Relaxed structures from a DFT study of these cases:
- an O vacancy with 2 N in place of 2 O beside it near the interface of amorphous Al2O3 on amorphous InGaZnO4
- an O vacancy near the interface of amorphous Al2O3 on amorphous InGaZnO4

They can include metastable forms and reference structures, such as a clean host or a free molecule. Learned potentials proposed many of the starting structures, and made any amorphous part.

A periodic cell (Al52Ga20In20N2O155Zn20, charge +4), relaxed in r2SCAN:
269
Lattice="11 0 0 0 11 0 0 0 25.6374" pbc="T T T"
Ga 8.277 3.74 0.264
O 7.597 9.487 0.258
O 0.286 9.909 0.268
In 2.585 3.919 0.51
Zn 6.874 0.239 0.583
Zn 3.621 0.482 0.649
O 5.697 7.182 0.676
Ga 5.69 5.274 1.127
O 8.97 5.28 1.123
In 3.552 7.474 1.079
O 1.383 7.69 1.145
In 9.419 9.065 1.131
O 5.879 3.22 1.191
In 10.961 6.118 1.166
O 3.837 5.367 1.345
O 3.364 9.711 1.53
O 3.089 2.157 1.608
O 9.075 2.733 1.64
Zn 10.991 2.846 1.653
O 0.404 0.942 1.771
Zn 1.495 9.607 1.859
O 5.635 0.281 2.126
O 0.904 4.43 2.203
Ga 5.802 2.044 2.554
O 9.688 7.46 2.586
O 8.865 10.496 2.62
O 6.393 5.519 2.923
Zn 8.458 5.749 2.996
O 4.337 7.647 3.132
Ga 10.448 0.239 3.17
Ga 2.871 1.917 3.396
In 4.431 9.854 3.352
O 0.46 9.643 3.543
Zn 8.809 2.733 3.553
O 7.133 1.872 3.836
O 1.123 6.646 3.771
O 4.607 2.592 3.894
Zn 5.011 4.598 4.029
Ga 1.337 4.771 3.982
Ga 10.788 7.898 4.028
O 2.981 0.224 4.054
O 9.272 4.435 4.25
Zn 2.941 7.025 4.302
O 6.173 9.346 4.337
O 1.674 2.878 4.367
In 6.09 7.279 4.353
In 7.604 10.832 4.384
O 10.049 1.393 4.532
O 3.205 5.092 4.57
Zn 1.732 10.091 5.006
O 7.962 6.806 5.096
O 3.039 8.698 5.191
Ga 5.668 2.212 5.512
Zn 0.068 2.722 5.627
O 6.161 4.029 5.57
O 10.704 7.953 5.848
O 8.894 10 5.804
O 0.77 4.698 5.856
In 8.264 4.858 5.99
O 6.59 0.75 6.075
O 5.093 6.678 6.155
In 2.725 3.813 6.311
O 4.045 2.068 6.55
O 0.949 10.549 6.729
Zn 0.266 6.298 6.754
In 8.707 8.097 6.753
In 9.894 0.366 6.997
In 3.889 8.102 7.024
O 9.601 2.519 7.087
Zn 2.694 0.655 7.16
O 1.402 2.357 7.193
Zn 5.584 5.205 7.369
O 9.395 6.073 7.453
O 4.122 10.149 7.505
O 1.792 7.356 7.619
Ga 0.826 8.965 7.747
O 7.337 4.333 7.811
In 6.29 10.61 7.789
O 3.947 4.304 7.942
O 6.957 8.57 7.874
O 8.306 0.261 8.426
In 7.897 2.417 8.544
Ga 4.282 2.491 8.487
O 10.114 8.783 8.456
O 5.926 1.687 8.686
In 0.062 3.02 8.705
O 3.22 0.961 9.118
Zn 8.369 5.436 9.085
O 10.79 0.946 9.19
O 4.125 8.032 9.155
O 1.831 9.515 9.271
O 5.966 5.854 9.46
Ga 3.758 9.91 9.524
Zn 2.263 7.345 9.618
O 9.276 3.724 9.687
Zn 1.465 0.338 9.832
In 6.246 7.957 9.766
O 5.642 10.143 9.909
O 1.379 3.987 9.98
Ga 9.986 7.906 10.095
O 4.28 3.204 10.296
O 8.366 6.978 10.307
In 9.255 0.128 10.374
Ga 4.702 4.972 10.406
O 0.497 6.943 10.47
Zn 5.904 1.017 10.589
O 7.778 1.604 10.685
O 3.209 6.126 10.838
Ga 2.598 3.064 11.004
O 9.703 9.333 11.279
O 1.948 1.405 11.444
O 3.182 9.668 11.558
In 8.953 2.985 11.714
In 0.979 5.316 11.677
O 5.9 7.745 12.027
O 5.007 1.397 12.243
Zn 7.811 6.431 12.187
O 10.032 0.94 12.282
O 5.102 5.085 12.334
Ga 4.306 6.768 12.257
Zn 3.469 0.366 12.369
O 10.798 3.635 12.367
O 2.528 3.975 12.628
O 7.9 4.587 12.561
Ga 0.726 1.336 12.813
Ga 2.261 9.086 13.099
Ga 9.741 9.136 13.127
O 8.248 7.989 13.335
O 3.145 7.439 13.405
O 0.479 8.443 13.468
O 7.904 2.133 13.582
Zn 4.172 3.9 13.627
O 0.179 5.752 13.645
Ga 6.499 8.664 13.6
O 1.769 10.956 13.638
Ga 6.17 1.359 13.663
Al 10.891 4.057 14.145
N 6.46 10.504 14.062
Al 7.542 3.897 14.182
O 0.5 2.284 14.366
N 5.714 3.018 14.637
O 9.577 10.205 14.624
Al 0.443 7.124 14.677
In 9.478 1.304 14.805
O 3.118 9.329 14.931
O 9.283 3.725 14.984
O 7.343 5.536 15
Al 3.57 7.626 15.249
O 5.719 7.761 15.179
O 4.085 5.837 15.272
Al 2.013 10.574 15.452
O 3.115 3.526 15.582
O 1.875 6.892 15.641
O 9.975 7.458 15.698
O 0.728 4.324 15.833
Al 5.766 5.96 15.786
Al 6.975 10.445 15.81
Al 1.332 2.582 16.04
Al 2.433 5.184 15.956
Al 8.524 6.463 16.026
O 2.304 1.137 16.136
O 7.987 0.748 16.245
Al 9.824 9.236 16.208
O 0.559 9.826 16.238
Al 4.738 3.143 16.292
O 7.992 9.016 16.314
O 10.567 1.998 16.66
Al 9.699 3.604 16.806
O 5.605 9.891 16.806
O 5.659 4.534 16.959
Al 6.496 8.34 17.016
O 8.993 5.239 17.205
O 6.987 6.637 17.197
O 3.988 7.796 17.238
O 7.999 3.019 17.429
O 2.805 10.348 17.583
O 4.482 2.076 17.672
Al 7.257 4.571 17.692
O 2.516 5.324 17.734
Al 4.23 9.462 17.81
Al 7.929 1.35 17.89
Al 1.085 9.758 17.945
Al 2.798 1.227 17.963
O 1.652 2.71 17.963
Al 2.759 6.982 18.283
O 10.171 9.239 18.315
O 10.417 3.655 18.526
O 1.426 8.123 18.475
O 6.54 0.605 18.636
Al 10.959 1.884 18.622
Al 1.234 4.405 18.645
O 0.884 0.287 18.796
O 9.354 0.97 18.828
O 6.742 8.566 18.774
O 0.213 5.888 18.866
Al 9.547 5.203 19.222
Al 10.793 7.592 19.194
Al 5.211 1.678 19.349
Al 7.319 6.95 19.307
O 9.06 7.015 19.343
O 7.52 5.018 19.364
O 4.57 9.486 19.603
Al 9.521 10.39 19.589
O 3.479 1.071 19.683
Al 6.402 10.089 19.814
O 3.477 6.834 19.89
O 1.937 4.331 20.324
O 0.532 2.004 20.405
O 6.054 2.966 20.363
O 5.969 6.54 20.405
O 8.046 10.219 20.472
Al 0.984 0.271 20.688
Al 4.839 7.909 20.726
O 5.609 0.525 20.84
Al 6.161 4.764 20.825
O 2.172 9.914 20.83
O 9.815 4.824 20.932
O 0.214 7.599 20.937
Al 3.821 10.712 20.85
Al 2.986 5.585 21.039
O 10.503 10.352 21.018
Al 1.341 3.086 21.471
O 6.183 8.949 21.458
O 4.399 4.682 21.646
Al 6.624 1.803 21.776
Al 0.077 5.873 21.829
Al 1.737 8.31 21.78
O 3.62 8.233 22.025
O 1.824 6.362 22.126
Al 7.636 9.707 22.119
O 8.304 2.422 22.21
O 7.226 4.943 22.307
Al 8.914 4.266 22.388
O 0.995 0.543 22.504
O 2.722 2.509 22.478
O 0.451 4.039 22.633
O 3.898 0.015 22.684
Al 10.627 10.29 22.849
Al 4.153 3.452 22.919
O 7.038 0.195 22.985
O 9.081 9.121 22.966
O 5.655 2.536 23.084
O 9.797 6.036 23.067
Al 2.48 0.892 23.291
O 0.792 8.922 23.27
Al 6.606 5.79 23.746
O 5.04 6.464 23.673
Al 4.151 7.937 23.66
Al 5.375 10.854 23.664
Al 8.699 1.724 23.824
Al 9.272 7.527 23.785
O 10.006 0.545 24.162
O 9.331 3.584 24.192
O 7.588 7.202 24.229
Al 0.124 3.914 24.336
O 5.373 9.162 24.25
O 4.067 3.513 24.685
O 2.814 8.034 24.762
O 2.17 0.521 24.949
Al 5.719 2.687 25
Al 1.043 8.411 25.021
O 5.202 0.862 25.119
O 6.694 4.623 25.112
O 7.526 1.987 25.164
O 1.01 5.127 25.232
Al 6.556 8.252 25.231
O 10.265 7.679 25.251
O 0.581 2.553 25.359
Al 0.465 0.723 25.51

A periodic cell (Al52Ga20In20N2O155Zn20, charge +4), relaxed in r2SCAN:
269
Lattice="11 0 0 0 11 0 0 0 25.6374" pbc="T T T"
Ga 8.312 3.734 0.18
O 7.572 9.481 0.239
O 0.272 9.914 0.245
In 2.583 3.966 0.495
Zn 6.857 0.213 0.684
Zn 3.507 0.546 0.671
O 5.703 7.174 0.667
Ga 5.687 5.281 1.105
O 8.968 5.287 1.1
In 3.571 7.51 1.087
O 1.39 7.72 1.147
In 9.41 9.088 1.08
O 5.8 3.222 1.183
In 10.961 6.142 1.178
O 3.835 5.391 1.34
O 3.027 2.208 1.631
O 9.102 2.8 1.617
Zn 0.032 2.877 1.624
O 3.351 9.795 1.571
O 0.36 0.958 1.734
Zn 1.472 9.641 1.849
O 0.907 4.471 2.217
O 5.812 0.277 2.36
O 8.816 10.578 2.517
Ga 5.831 2.112 2.583
O 9.645 7.512 2.553
O 6.397 5.548 2.898
Zn 8.443 5.794 2.955
Ga 10.395 0.28 3.129
O 4.314 7.695 3.111
Ga 2.856 2.021 3.432
In 4.322 9.886 3.447
Zn 8.876 2.845 3.535
O 0.419 9.706 3.526
O 7.193 2.048 3.822
O 1.065 6.725 3.753
O 4.609 2.673 3.893
Zn 4.992 4.679 4.001
Ga 1.344 4.873 3.987
Ga 10.725 7.97 3.999
O 2.928 0.337 4.095
In 7.41 10.883 4.161
O 9.322 4.54 4.255
Zn 2.877 7.142 4.276
In 6.043 7.311 4.334
O 1.685 3.004 4.417
O 10.126 1.453 4.526
O 6.036 9.371 4.492
O 3.217 5.216 4.575
Zn 1.658 10.208 5.025
O 7.936 6.902 5.057
O 3.006 8.838 5.16
Ga 5.686 2.364 5.513
O 6.171 4.17 5.558
O 8.77 10.034 5.57
Zn 0.112 2.933 5.685
O 10.645 8.092 5.814
O 6.546 0.826 5.922
O 0.822 4.872 5.897
In 8.225 4.971 5.947
O 5.158 6.835 6.235
In 2.774 3.992 6.338
In 9.825 0.506 6.556
O 4.109 2.261 6.597
Zn 0.267 6.49 6.724
In 8.666 8.214 6.68
O 0.895 10.717 6.737
In 3.913 8.295 6.952
O 9.703 2.601 7.062
Zn 2.716 0.913 7.232
O 1.472 2.507 7.232
O 9.382 6.223 7.4
Zn 5.614 5.415 7.522
O 4.16 10.376 7.49
O 1.788 7.599 7.593
In 6.335 10.765 7.658
O 7.384 4.404 7.806
Ga 0.879 9.231 7.873
O 3.953 4.511 7.964
O 7.058 8.781 7.99
O 8.396 0.344 8.152
In 8.058 2.478 8.501
Ga 4.429 2.756 8.505
O 6.055 1.786 8.564
O 10.187 8.933 8.575
In 0.214 3 8.846
Zn 8.468 5.44 9.023
O 4.168 8.197 9.085
O 3.361 1.268 9.297
O 1.952 9.774 9.328
O 10.847 1.015 9.421
Ga 3.822 10.116 9.384
O 6.088 6.006 9.54
Zn 2.405 7.278 9.471
O 9.363 3.704 9.703
In 6.251 8.074 9.788
In 9.271 10.857 10.01
Zn 1.537 0.51 10.057
Ga 10.222 7.802 10.072
O 5.579 10.3 10.097
O 1.689 3.584 10.192
O 4.751 3.429 10.298
O 8.722 6.77 10.336
O 0.72 6.792 10.362
Zn 6.026 1.297 10.488
O 7.962 1.423 10.614
Ga 4.977 5.18 10.761
O 3.343 6.221 10.839
Ga 3.285 2.537 11.202
O 9.642 9.232 11.218
In 1.423 5.1 11.598
O 2.092 1.199 11.712
In 8.995 2.828 11.774
O 3.382 9.339 11.767
O 5.828 8.207 11.944
O 4.857 1.444 11.99
Zn 8.867 5.768 12.02
Ga 4.029 7.479 12.058
Zn 5.127 10.2 12.217
O 10.368 4.402 12.331
O 3.076 3.906 12.442
O 7.614 4.343 12.413
O 10.06 1.169 12.648
O 5.264 5.828 12.578
Ga 0.878 1.275 13.027
Ga 9.65 8.741 12.989
O 8.385 7.311 13.217
O 0.483 8.283 13.162
Ga 2.201 9.281 13.211
Ga 6.505 7.092 13.427
O 2.917 7.419 13.504
Ga 5.83 1.68 13.573
O 1.136 5.436 13.73
O 7.746 2.163 13.805
Zn 4.219 4.522 13.771
O 1.327 10.759 13.948
N 5.921 10.825 13.863
Al 10.902 4.216 14.107
O 0.794 2.68 14.161
Al 7.431 3.963 14.155
Al 0.897 7.033 14.351
O 9.386 9.831 14.436
N 5.509 3.212 14.618
In 9.288 0.956 14.682
O 9.215 4.278 14.842
O 7.106 5.633 14.968
O 5.541 7.624 14.977
O 3.14 9.361 14.984
O 10.297 7.113 15.214
Al 3.593 7.613 15.254
O 3.995 5.723 15.354
Al 6.405 10.501 15.525
Al 8.753 6.264 15.64
Al 1.925 10.446 15.656
O 2.878 3.512 15.759
O 1.904 6.952 15.781
Al 9.932 8.806 15.803
Al 1.242 2.592 15.961
O 0.471 4.335 16.044
Al 2.238 5.175 16.005
Al 5.626 6.033 16.079
O 7.816 0.269 16.172
O 2.093 1.072 16.199
O 10.355 1.985 16.23
Al 4.529 3.177 16.321
O 8.354 8.083 16.256
O 0.425 9.624 16.332
Al 9.683 3.652 16.658
O 5.708 9.594 16.814
O 5.591 4.436 17.025
O 8.788 5.235 17.136
O 7.919 2.864 17.173
O 3.921 7.682 17.212
Al 6.938 8.347 17.214
O 6.545 6.659 17.53
O 2.75 10.206 17.543
O 4.346 1.989 17.634
Al 7.883 1.185 17.71
Al 7.221 4.41 17.676
O 2.433 5.257 17.783
Al 4.214 9.311 17.777
Al 2.622 1.122 17.988
O 1.443 2.624 17.988
Al 0.924 9.609 18.066
Al 2.719 6.909 18.282
O 10.205 3.524 18.47
O 6.484 0.572 18.603
Al 1.143 4.334 18.627
O 1.375 7.988 18.561
O 10.196 9.119 18.645
O 9.32 0.834 18.69
Al 10.868 1.833 18.721
O 0.895 0.249 18.795
O 0.092 5.75 18.916
O 7.108 8.68 18.909
Al 5.125 1.612 19.288
Al 9.442 5.054 19.306
Al 7.266 6.852 19.284
Al 10.707 7.47 19.288
O 7.475 4.835 19.371
O 8.994 6.838 19.476
O 4.622 9.386 19.559
O 3.422 0.968 19.676
Al 9.429 10.336 19.675
O 3.486 6.77 19.884
Al 6.422 10.094 19.864
O 5.952 2.901 20.337
O 1.896 4.255 20.306
O 5.969 6.494 20.429
O 0.448 1.943 20.457
O 7.993 10.438 20.644
Al 0.963 0.208 20.709
Al 4.833 7.848 20.741
Al 6.123 4.703 20.8
O 2.145 9.842 20.821
O 5.552 0.469 20.851
Al 3.804 10.624 20.861
O 9.788 4.646 21.003
Al 2.969 5.507 21
O 0.182 7.483 21.009
O 10.468 10.341 21.064
Al 1.321 3.031 21.48
O 6.183 8.918 21.471
O 4.375 4.617 21.63
Al 6.534 1.792 21.707
Al 1.722 8.241 21.788
Al 0.074 5.761 21.869
O 3.614 8.224 22.018
O 1.845 6.312 22.107
O 8.205 2.321 22.236
Al 7.607 9.664 22.182
O 7.17 4.859 22.303
O 2.719 2.439 22.445
Al 8.822 4.125 22.421
O 0.99 0.485 22.521
O 0.539 4.037 22.663
O 3.887 10.957 22.716
Al 4.126 3.398 22.908
Al 10.613 10.242 22.864
O 9.07 9.075 22.976
O 7.056 0.132 23.14
O 5.598 2.425 23.093
O 9.813 6.017 23.074
Al 2.47 0.852 23.292
O 0.789 8.878 23.271
O 5.029 6.444 23.638
Al 6.586 5.761 23.727
Al 4.146 7.914 23.653
Al 5.336 10.844 23.746
Al 8.437 1.385 23.769
Al 9.275 7.485 23.785
O 9.932 0.472 24.148
O 9.303 3.662 24.168
O 7.58 7.168 24.214
Al 0.082 3.932 24.333
O 5.362 9.136 24.256
O 4.043 3.489 24.671
O 2.821 8.037 24.769
O 2.123 0.532 24.948
Al 5.689 2.667 25.027
Al 1.045 8.403 25.023
O 6.675 4.595 25.101
O 5.169 0.831 25.223
O 7.493 1.958 25.186
O 0.991 5.131 25.243
Al 6.554 8.223 25.217
O 0.524 2.553 25.328
O 10.263 7.671 25.253
Al 0.403 0.735 25.478

A periodic cell (Al52Ga20In20N2O155Zn20, charge +4, net moment 2 μB), relaxed in r2SCAN:
269
Lattice="11 0 0 0 11 0 0 0 25.6374" pbc="T T T"
O 7.595 9.504 0.208
O 0.311 9.938 0.23
Ga 8.327 3.723 0.305
In 2.608 3.941 0.517
Zn 6.977 0.284 0.638
O 5.698 7.213 0.639
Zn 3.602 0.536 0.67
Ga 5.726 5.321 1.042
O 9.025 5.308 1.021
In 9.437 9.098 0.996
In 10.984 6.155 1.139
In 3.597 7.508 1.102
O 5.921 3.236 1.183
O 1.425 7.735 1.152
O 3.88 5.365 1.4
Zn 10.966 2.929 1.647
O 0.441 1.002 1.748
O 3.162 2.181 1.694
O 9.067 2.658 1.669
O 3.292 9.908 1.71
Zn 1.425 9.641 1.858
O 0.94 4.497 2.177
O 5.819 0.281 2.316
O 8.791 10.603 2.428
O 9.591 7.552 2.489
Ga 5.702 2.11 2.55
O 6.397 5.64 2.83
Zn 8.415 5.81 2.815
Ga 10.342 0.364 3.041
O 4.25 7.75 3.13
Ga 2.819 2.048 3.476
O 0.313 9.749 3.489
Zn 8.749 2.882 3.551
In 4.131 9.932 3.602
O 0.951 6.735 3.746
Zn 4.882 4.771 3.828
O 7.049 2.017 3.893
O 4.569 2.734 3.901
Ga 1.268 4.895 3.981
Ga 10.619 7.993 3.959
In 7.332 10.858 3.959
O 9.258 4.603 4.202
Zn 2.776 7.152 4.236
O 1.573 3.034 4.334
In 5.983 7.396 4.288
O 2.844 0.488 4.49
O 10.021 1.467 4.483
O 3.139 5.233 4.58
O 5.888 9.513 4.583
O 7.872 7.076 5.015
O 2.8 8.877 5.117
Zn 1.381 10.178 5.085
O 6.124 4.425 5.409
Ga 5.828 2.594 5.453
Zn 0.141 2.892 5.639
O 8.44 10.13 5.6
O 10.54 8.193 5.767
O 0.787 4.91 5.927
In 8.191 5.162 5.86
O 5.007 6.916 6.133
O 6.97 1.468 6.386
In 2.754 4.129 6.405
In 9.575 0.574 6.454
Zn 2.884 0.999 6.623
O 4.24 2.459 6.558
Zn 0.203 6.564 6.698
In 8.582 8.284 6.654
O 0.555 10.748 6.738
In 3.756 8.331 6.883
O 9.78 2.615 7.042
O 1.545 2.486 7.134
O 4.21 10.481 7.173
Zn 5.556 5.455 7.315
O 9.329 6.347 7.398
O 1.627 7.713 7.613
O 7.331 4.542 7.679
In 6.357 10.911 7.66
O 7.015 8.923 7.921
Ga 0.66 9.301 7.884
In 7.9 2.609 8.137
O 3.95 4.55 8.115
O 8.4 0.497 8.358
Ga 4.299 2.712 8.515
In 0.156 2.979 8.715
O 10.005 9.043 8.727
O 6.001 1.955 8.8
Zn 8.422 5.503 8.988
O 4.05 8.388 8.968
Ga 3.73 10.326 9.016
O 3.231 1.214 9.053
O 5.877 6.136 9.275
O 1.843 9.875 9.252
O 9.207 3.668 9.575
Zn 2.196 7.63 9.576
In 6.137 8.169 9.629
O 5.454 10.422 9.862
Zn 1.532 0.613 10.013
O 10.727 1.303 10.005
O 1.528 3.89 9.986
In 9.271 10.827 10.086
Ga 9.896 7.835 10.195
Ga 4.626 5.229 10.257
O 8.294 6.9 10.337
O 4.423 3.361 10.439
O 0.46 6.944 10.415
Zn 5.789 1.521 10.599
O 3.186 6.368 10.714
Ga 2.723 3.038 11.182
O 7.853 1.148 11.299
O 9.672 9.285 11.403
In 9.315 2.748 11.508
In 1.053 5.329 11.598
O 2.177 1.359 11.674
O 3.144 9.157 11.727
Zn 4.671 10.28 11.794
Ga 4.17 7.457 11.914
O 5.408 5.798 12.041
Zn 7.488 6.01 11.992
O 5.78 8.506 11.971
O 10.968 3.576 12.288
O 5.301 0.96 12.355
O 7.951 4.13 12.495
O 2.649 4.236 12.564
Ga 7.031 0.769 12.917
O 10.025 1.077 12.982
Ga 0.927 1.232 12.994
O 8.289 7.552 13.228
Ga 9.767 8.764 13.175
Ga 2.193 9.066 13.306
Zn 4.008 5.205 13.388
O 3.31 7.201 13.49
O 0.538 8.172 13.455
O 0.355 5.575 13.653
Ga 6.724 8.409 13.667
O 1.493 10.721 13.903
Al 0.102 3.891 14.082
N 6.943 10.286 14.078
Al 7.912 3.938 14.211
O 6.847 2.294 14.381
O 1 2.392 14.386
Al 0.615 6.899 14.707
O 9.543 9.786 14.672
O 9.47 3.475 14.877
O 7.47 5.464 14.987
O 3.171 9.206 14.977
In 9.868 0.832 15.06
O 5.795 7.636 15.169
N 5.967 1.772 15.322
O 4.228 5.669 15.311
Al 3.702 7.511 15.291
Al 2.089 10.447 15.63
O 2.043 6.739 15.68
O 3.172 3.431 15.786
O 10.263 7.207 15.766
Al 6.581 10.967 15.804
Al 5.895 5.793 15.851
O 0.727 4.242 16.011
Al 1.549 2.523 16.104
Al 2.498 5.05 16.094
Al 8.639 6.505 16.099
O 2.43 1.02 16.259
O 8.225 8.267 16.337
Al 9.912 8.942 16.276
O 0.556 9.762 16.342
O 8.203 0.293 16.374
Al 4.705 2.878 16.417
O 10.742 1.855 16.646
Al 9.919 3.534 16.737
O 5.863 4.178 16.724
O 5.635 9.807 16.709
Al 6.582 8.257 16.917
O 8.998 5.095 17.122
O 4.064 7.682 17.242
O 8.168 2.792 17.297
O 6.799 6.433 17.302
Al 7.382 4.313 17.639
O 2.85 10.158 17.599
O 4.473 1.915 17.833
O 2.615 5.236 17.842
Al 4.32 9.336 17.836
Al 8.072 1.174 17.916
Al 1.116 9.629 18.047
Al 2.775 1.069 18.119
O 1.711 2.624 18.056
Al 2.834 6.904 18.337
O 10.238 9.12 18.408
O 10.441 3.529 18.523
O 1.46 7.981 18.499
O 6.597 0.514 18.604
Al 0.04 1.805 18.68
Al 1.272 4.326 18.689
O 6.792 8.515 18.683
O 1.024 0.226 18.816
O 0.214 5.764 18.838
O 9.478 0.848 18.873
Al 9.561 5.072 19.227
Al 7.296 6.811 19.153
O 9.043 6.867 19.25
Al 10.803 7.446 19.225
O 7.564 4.796 19.315
Al 5.246 1.528 19.443
O 4.633 9.368 19.613
Al 9.578 10.273 19.654
O 3.495 0.913 19.813
Al 6.466 9.96 19.814
O 3.53 6.767 19.946
O 6.021 6.412 20.325
O 0.587 1.93 20.447
O 6.088 2.833 20.414
O 1.958 4.282 20.371
O 8.091 10.141 20.496
Al 1.064 0.206 20.731
Al 6.217 4.65 20.802
Al 4.915 7.782 20.76
O 2.179 9.795 20.828
O 5.684 0.378 20.853
O 9.857 4.751 20.939
Al 3.859 10.518 20.93
O 0.21 7.5 20.95
Al 3.028 5.515 21.09
O 10.563 10.321 21.058
O 6.275 8.805 21.44
Al 1.377 3.031 21.506
O 4.455 4.595 21.636
Al 6.675 1.698 21.822
Al 0.136 5.821 21.827
Al 1.747 8.208 21.77
O 3.682 8.258 22.013
Al 7.664 9.637 22.147
O 8.34 2.37 22.233
O 1.896 6.318 22.176
O 7.264 4.887 22.292
Al 8.953 4.228 22.394
O 1.067 0.482 22.533
O 2.763 2.477 22.508
O 0.495 4.004 22.647
O 3.946 10.976 22.731
Al 4.202 3.404 22.933
Al 10.681 10.251 22.873
O 7.056 0.13 23.001
O 9.131 9.096 22.994
O 5.675 2.439 23.119
O 9.846 5.968 23.081
Al 2.538 0.871 23.309
O 0.843 8.874 23.268
O 5.082 6.457 23.591
Al 4.194 7.923 23.649
Al 6.637 5.775 23.704
Al 5.414 10.855 23.733
Al 9.325 7.477 23.766
Al 8.775 1.746 23.854
O 10.066 0.556 24.177
O 9.375 3.558 24.205
O 7.63 7.182 24.207
O 5.408 9.149 24.231
Al 0.158 3.965 24.344
O 4.107 3.5 24.705
O 2.89 8.081 24.8
O 2.202 0.558 24.969
Al 5.768 2.679 25.015
Al 1.101 8.416 25.009
O 6.72 4.613 25.087
O 5.244 0.84 25.219
O 7.562 1.975 25.165
O 1.07 5.178 25.214
O 10.329 7.679 25.219
Al 6.586 8.239 25.194
O 0.639 2.612 25.376
Al 0.496 0.774 25.501
